Relaxed structures from a DFT study of the etch step (*O)3SiF + CH2F2(g) → (*O)2SiF2 + *OCH2F (CH2F2 breaking the Si-O back bond) on α-cristobalite SiO2(101) with 4.9 single silanols per nm²

They can include metastable forms and reference structures, such as a clean host or a free molecule. Learned potentials proposed many of the starting structures, and made any amorphous part.

A slab (CF3H17O63Si32), relaxed in r2SCAN+rVV10 with the first 40 atoms held:
116
Lattice="12.8567 0 0 -2.0524 12.6918 0 0 0 25" pbc="T T F"
H 7.08 2.814 6
H 3.353 5.987 6
H -0.375 9.16 6
H 8.755 12.333 6
H 1.73 0.184 6.474
H 10.859 3.357 6.474
H 7.132 6.53 6.474
H 3.405 9.703 6.474
O 5.86 1.102 7.332
O 2.133 4.275 7.332
O 11.262 7.448 7.332
O 7.535 10.621 7.332
Si 6.589 2.542 7.355
Si 2.862 5.715 7.355
Si -0.866 8.888 7.355
Si 8.264 12.061 7.355
Si 2.254 0.294 7.843
O 9.266 0.518 7.774
Si 11.383 3.467 7.843
O 5.539 3.691 7.774
Si 7.656 6.64 7.843
O 1.812 6.864 7.774
Si 3.929 9.813 7.843
O 10.942 10.037 7.774
O 0 2.816 7.898
O 9.129 5.989 7.898
O 5.402 9.162 7.898
O 1.675 12.335 7.898
Si 5.232 0.017 8.345
O 2.383 1.84 8.29
Si 1.505 3.19 8.345
O 11.512 5.013 8.29
Si 10.634 6.363 8.345
O 7.785 8.186 8.29
Si 6.907 9.536 8.345
O 4.058 11.358 8.29
O 7.806 2.577 8.414
O 4.078 5.75 8.414
O 0.351 8.923 8.414
O 9.48 12.096 8.414
Si 9.103 1.718 8.85
Si 5.371 4.89 8.847
O 10.41 2.669 8.864
O 6.678 5.842 8.863
Si 1.649 8.058 8.852
O 2.949 9.023 8.866
Si 10.77 11.237 8.851
O -0.772 12.181 8.866
O 1.59 3.905 9.784
O 10.746 7.028 9.807
O 6.913 10.163 9.842
O 5.261 0.581 9.869
O 5.147 4.277 10.324
O 1.478 7.419 10.324
O 10.46 10.711 10.345
O 8.928 1.17 10.371
O 0.406 2.103 11.18
Si 1.015 3.599 11.249
O 9.131 5.529 11.177
Si 4.594 0.322 11.316
Si 10.091 6.823 11.258
O 5.566 8.467 11.314
Si 6.344 9.884 11.324
O 1.72 11.622 11.289
O -0.119 4.672 11.636
O 9.175 8.098 11.591
O 3.636 1.568 11.669
Si 9.619 1.563 11.773
Si 5.746 4.448 11.817
O -0.38 10.109 11.845
Si 11.057 10.857 11.84
O 5.359 11.097 11.759
O 11.069 0.884 11.924
O 7.234 3.818 11.884
Si 1.966 7.61 11.857
O 9.76 3.154 12.006
O 3.463 7.049 12.075
Si 8.713 4.376 12.216
O 5.856 6.007 12.207
O 1.975 9.171 12.226
O -1.54 12.399 12.249
Si 12.616 1.127 12.291
O 2.207 3.69 12.335
Si 1.105 10.516 12.313
O 11.223 6.676 12.397
Si 5.01 7.375 12.388
O 7.51 9.921 12.432
O 5.715 0.229 12.508
Si 3.447 2.749 12.762
O 4.791 3.641 12.846
Si -0.317 5.809 12.782
O 0.956 6.801 12.817
Si 8.853 9.112 12.803
O 10.061 10.181 12.917
O 8.706 0.99 13.008
Si 4.556 11.68 13.008
F 3.612 10.546 13.58
O 8.82 5.036 13.7
O -0.125 1.832 13.761
O 1.013 11.143 13.815
O 5.177 7.937 13.896
H 0.762 1.84 14.152
O 3.001 2.111 14.195
O -0.507 5.122 14.231
H 6.073 8.02 14.242
O 8.549 8.315 14.183
C 9.063 1.419 14.276
H 10.067 1.855 14.308
H -0.532 4.16 14.251
H 8.94 7.441 14.293
F 5.36 11.983 14.321
H 8.615 4.436 14.426
H 1.683 10.822 14.423
H 3.435 1.301 14.475
F 8.179 2.435 14.669
H 8.948 0.612 14.99
